Relaxed crystal structures

TaNb2VSe8 (R3m), relaxed in r2SCAN+rVV10:
{"group": "R3m", "cell": {"a": 3.441, "c": 77.075}, "sites": [["Ta", "3a", 0, 0, 0], ["Nb", "3a", 0, 0, 0.249], ["Nb", "3a", 0, 0, 0.4982], ["V", "3a", 0, 0, 0.7493], ["Se", "3a", 0, 0, 0.0625], ["Se", "3a", 0, 0, 0.1029], ["Se", "3a", 0, 0, 0.3117], ["Se", "3a", 0, 0, 0.355], ["Se", "3a", 0, 0, 0.5606], ["Se", "3a", 0, 0, 0.6042], ["Se", "3a", 0, 0, 0.8098], ["Se", "3a", 0, 0, 0.8533]]}

MnSbSe4 (P2/m), relaxed in r2SCAN+rVV10:
{"group": "P2/m", "cell": {"a": 5.903, "b": 3.71, "c": 6.494, "beta": 91.36}, "sites": [["Mn", "1a", 0, 0, 0], ["Sb", "1f", 0, 0.5, 0.5], ["Se", "2m", 0.262, 0, 0.3096], ["Se", "2n", 0.2426, 0.5, 0.8596]]}

MnSbSe4 (C2/m), relaxed in optB86b-vdW:
{"group": "C2/m", "cell": {"a": 11.832, "b": 3.699, "c": 6.56, "beta": 99.72}, "sites": [["Mn", "2a", 0, 0, 0], ["Sb", "2d", 0, 0.5, 0.5], ["Se", "4i", 0.1319, 0, 0.3345], ["Se", "4i", 0.3791, 0, 0.1041]]}
